Relaxed structures: R-3m BaTiF6(01-12) on Pbcn MgNb2O6(010)

2 cells of BaTiF6(01-12) on 1 of MgNb2O6(010), with [01-1-1] along [001]; the film is strained by +3.0% and −3.6% in the plane and −0.1% along its normal. The learned potential PET-MAD placed the film on the substrate, for up to three pairs of terminations. DFT then relaxed up to 6 Å on each side of the interface, with the rest of the substrate held and the rest of the film rigid, and the same atoms of each slab alone.

The interface (12 Ba, 72 F, 14 Mg, 28 Nb, 84 O and 12 Ti atoms), relaxed in r2SCAN+rVV10:
222
Lattice="5.0143 0 0 0 14.1566 0 0 0 53.76" pbc="T T F"
O 0.018 1.332 7.446
O 2.479 12.821 7.448
O 2.7 3.507 7.586
O 4.681 5.862 7.613
O 2.834 8.294 7.607
O 4.818 10.651 7.588
Mg 1.251 7.076 8.117
Nb 1.281 2.305 8.255
Nb 1.22 11.848 8.262
Nb 3.724 4.78 8.675
Nb 3.792 9.37 8.673
Mg 3.756 14.154 8.688
O 2.195 1.081 9.222
O 0.283 3.611 9.203
O 2.144 5.727 9.198
O 0.36 8.429 9.196
O 2.223 10.541 9.205
O 0.307 13.076 9.228
O 4.62 1.171 10.414
O 4.645 5.752 10.374
O 2.875 8.401 10.371
O 2.895 12.981 10.411
O 2.84 3.604 10.473
O 4.681 10.553 10.474
Mg 1.252 0 10.75
Nb 1.215 4.846 10.882
Nb 1.291 9.312 10.881
Nb 3.757 2.258 11.567
Nb 3.764 11.9 11.566
Mg 3.76 7.078 11.685
O 2.158 1.335 12.049
O 0.381 3.473 11.96
O 2.065 5.968 12.004
O 0.443 8.188 12.003
O 2.128 10.684 11.959
O 0.349 12.822 12.05
O 4.654 1.344 13.236
O 2.867 12.812 13.236
O 2.911 3.456 13.338
O 4.572 5.958 13.28
O 2.949 8.199 13.28
O 4.611 10.701 13.338
Mg 1.254 7.078 13.574
Nb 1.264 2.256 13.684
Nb 1.244 11.901 13.684
Nb 3.771 4.822 14.43
Nb 3.751 9.334 14.43
Mg 3.761 0 14.54
O 2.065 1.121 14.833
O 0.403 3.622 14.776
O 2.104 10.534 14.776
O 0.442 13.036 14.833
O 2.147 5.734 14.879
O 0.36 8.423 14.879
O 4.572 1.121 16.123
O 4.654 5.734 16.078
O 2.867 8.423 16.078
O 2.949 13.036 16.123
O 2.911 3.622 16.18
O 4.611 10.534 16.18
Mg 1.254 0 16.416
Nb 1.264 4.822 16.526
Nb 1.244 9.334 16.526
Nb 3.771 2.256 17.272
Nb 3.751 11.901 17.272
Mg 3.761 7.078 17.382
O 0.403 3.456 17.618
O 2.104 10.701 17.618
O 2.147 1.344 17.721
O 2.065 5.958 17.676
O 0.442 8.199 17.676
O 0.36 12.812 17.721
O 4.654 1.344 18.92
O 2.867 12.812 18.92
O 2.911 3.456 19.022
O 4.572 5.958 18.965
O 2.949 8.199 18.965
O 4.611 10.701 19.022
Mg 1.254 7.078 19.258
Nb 1.264 2.256 19.369
Nb 1.244 11.901 19.369
Nb 3.771 4.822 20.114
Nb 3.751 9.334 20.114
Mg 3.761 0 20.225
O 2.065 1.121 20.518
O 0.403 3.622 20.46
O 2.104 10.534 20.46
O 0.442 13.036 20.518
O 2.147 5.734 20.563
O 0.36 8.423 20.563
O 4.659 5.727 21.748
O 4.546 1.123 21.824
O 2.867 8.431 21.775
O 2.921 13.032 21.801
O 2.899 3.597 21.864
O 4.633 10.541 21.86
Mg 1.246 0.048 22.101
Nb 1.253 4.773 22.193
Nb 1.245 9.328 22.228
Nb 3.753 11.915 22.934
Nb 3.736 2.227 23.006
Mg 3.782 7.069 23.086
O 0.383 3.458 23.329
O 2.109 5.94 23.27
O 2.127 1.34 23.444
O 0.454 8.218 23.421
O 2.175 10.648 23.36
O 0.361 12.834 23.363
O 4.62 1.349 24.645
O 4.621 5.916 24.607
O 4.641 10.741 24.637
O 2.876 12.837 24.618
O 2.877 3.496 24.732
O 2.91 8.131 24.738
Mg 1.331 6.897 24.825
Nb 1.195 12.019 25.045
Nb 1.2 2.341 25.13
Nb 3.445 9.632 25.629
Nb 3.742 4.859 25.79
Mg 3.683 0.068 25.944
O 2.251 5.771 26.142
O 0.374 13.094 26.139
O 1.891 10.559 26.227
O 2.08 1.311 26.297
O 0.275 3.522 26.306
O 4.279 9.197 27.135
F 4.708 6.26 27.245
F 3.125 12.763 27.469
F 4.416 0.777 27.715
F 3.279 4.439 28.096
F 2.479 7.27 28.525
Ba 1.059 2.67 28.841
Ti 3.841 6.133 28.924
Ba 1.162 9.742 28.888
Ti 3.812 13.579 28.99
F 2.276 0.413 29.061
F 0.179 12.282 29.061
F 0.337 5.107 29.525
F 4.834 7.513 29.659
F 4.853 0.487 30.108
F 3.726 2.792 30.295
F 3.78 9.909 30.296
F 3.087 5.721 30.548
F 3.139 12.716 30.477
F 2.048 8.25 31.367
F 1.66 3.623 31.496
F 1.668 10.765 31.474
F 2.146 1.064 31.584
Ti 3.105 2.559 32.047
Ti 3.083 9.654 32.027
Ba 0.63 6.059 32.054
Ba 0.608 13.162 32.102
F 4.389 8.429 32.566
F 4.47 1.416 32.676
F 4.241 3.91 32.673
F 4.252 10.949 32.683
F 3.159 6.115 33.45
F 3.159 13.193 33.45
F 2.378 2.576 33.761
F 2.378 9.654 33.761
F 1.177 0.288 34.553
F 1.178 4.864 34.552
F 1.177 7.366 34.553
F 1.178 11.943 34.552
Ba 4.929 2.576 35.169
Ti 2.423 6.115 35.168
Ba 4.929 9.654 35.169
Ti 2.423 13.193 35.168
F 3.673 0.283 35.785
F 3.668 4.865 35.784
F 3.673 7.361 35.785
F 3.668 11.944 35.784
F 2.467 2.576 36.574
F 2.467 9.654 36.574
F 1.687 6.115 36.884
F 1.687 13.193 36.884
F 0.486 1.325 37.675
F 0.485 3.827 37.676
F 0.486 8.403 37.675
F 0.485 10.905 37.676
Ti 1.731 2.576 38.291
Ba 4.237 6.115 38.292
Ti 1.731 9.654 38.291
Ba 4.237 13.193 38.292
F 2.977 1.326 38.907
F 2.981 3.822 38.908
F 2.977 8.405 38.907
F 2.981 10.9 38.908
F 1.775 6.115 39.697
F 1.775 13.193 39.697
F 0.995 2.576 40.007
F 0.995 9.654 40.007
F 4.809 0.301 40.818
F 4.812 4.846 40.817
F 4.809 7.379 40.818
F 4.812 11.925 40.817
Ti 1.027 6.114 41.386
Ti 1.027 13.192 41.386
Ba 3.564 2.576 41.531
Ba 3.564 9.654 41.531
F 2.26 0.303 42.003
F 2.264 4.85 42
F 2.26 7.381 42.003
F 2.264 11.929 42
F 1.071 2.579 42.967
F 1.071 9.657 42.967
F 0.339 6.113 43.145
F 0.339 13.192 43.145
F 4.088 1.312 43.983
F 4.082 3.835 43.987
F 4.088 8.39 43.983
F 4.082 10.913 43.987
Ba 2.876 6.113 44.369
Ba 2.876 13.192 44.369
Ti 0.331 2.576 44.727
Ti 0.331 9.655 44.727
F 1.418 1.145 45.203
F 1.418 4.008 45.204
F 1.418 8.223 45.203
F 1.418 11.086 45.204
F 4.477 2.581 46.286
F 4.477 9.659 46.286

The strained slab of R-3m BaTiF6(01-12) alone (12 Ba, 72 F and 12 Ti atoms), relaxed in r2SCAN+rVV10:
96
Lattice="5.0143 0 0 0 14.1566 0 0 0 33.6" pbc="T T F"
F 4.672 6.127 7.275
F 4.672 13.205 7.275
F 2.718 0.483 8.369
F 2.716 4.69 8.368
F 2.718 7.561 8.369
F 2.716 11.769 8.368
Ti 3.802 6.125 8.837
Ti 3.802 13.203 8.837
Ba 1.246 2.584 9.171
Ba 1.246 9.663 9.171
F 0.056 0.302 9.58
F 0.053 4.865 9.578
F 0.056 7.38 9.58
F 0.053 11.943 9.578
F 3.789 2.583 10.381
F 3.789 9.661 10.381
F 3.067 6.124 10.601
F 3.067 13.202 10.601
F 1.866 1.322 11.528
F 1.868 3.847 11.528
F 1.866 8.4 11.528
F 1.868 10.925 11.528
Ba 0.574 6.122 12.016
Ba 0.574 13.201 12.016
Ti 3.106 2.583 12.142
Ti 3.106 9.661 12.142
F 4.336 1.317 12.712
F 4.338 3.847 12.713
F 4.336 8.395 12.712
F 4.338 10.926 12.713
F 3.141 6.121 13.522
F 3.141 13.2 13.522
F 2.36 2.582 13.832
F 2.36 9.661 13.832
F 1.159 0.294 14.625
F 1.16 4.871 14.623
F 1.159 7.373 14.625
F 1.16 11.949 14.623
Ba 4.911 2.583 15.241
Ti 2.405 6.122 15.239
Ba 4.911 9.661 15.241
Ti 2.405 13.2 15.239
F 3.655 0.289 15.857
F 3.65 4.872 15.856
F 3.655 7.368 15.857
F 3.65 11.951 15.856
F 2.449 2.582 16.645
F 2.449 9.661 16.645
F 1.669 6.122 16.955
F 1.669 13.2 16.955
F 0.468 1.332 17.747
F 0.467 3.833 17.748
F 0.468 8.41 17.747
F 0.467 10.912 17.748
Ti 1.713 2.583 18.363
Ba 4.219 6.122 18.364
Ti 1.713 9.661 18.363
Ba 4.219 13.2 18.364
F 2.959 1.333 18.979
F 2.963 3.829 18.98
F 2.959 8.411 18.979
F 2.963 10.907 18.98
F 1.757 6.121 19.768
F 1.757 13.2 19.768
F 0.977 2.582 20.079
F 0.977 9.661 20.079
F 4.79 0.307 20.89
F 4.794 4.853 20.888
F 4.79 7.386 20.89
F 4.794 11.931 20.888
Ti 1.009 6.121 21.458
Ti 1.009 13.199 21.458
Ba 3.546 2.583 21.602
Ba 3.546 9.661 21.602
F 2.242 0.309 22.074
F 2.246 4.857 22.072
F 2.242 7.388 22.074
F 2.246 11.935 22.072
F 1.053 2.585 23.039
F 1.053 9.664 23.039
F 0.321 6.12 23.216
F 0.321 13.198 23.216
F 4.07 1.319 24.055
F 4.064 3.842 24.058
F 4.07 8.397 24.055
F 4.064 10.92 24.058
Ba 2.858 6.12 24.441
Ba 2.858 13.198 24.441
Ti 0.313 2.583 24.799
Ti 0.313 9.661 24.799
F 1.4 1.151 25.274
F 1.4 4.015 25.276
F 1.4 8.23 25.274
F 1.4 11.093 25.276
F 4.459 2.588 26.358
F 4.459 9.666 26.358
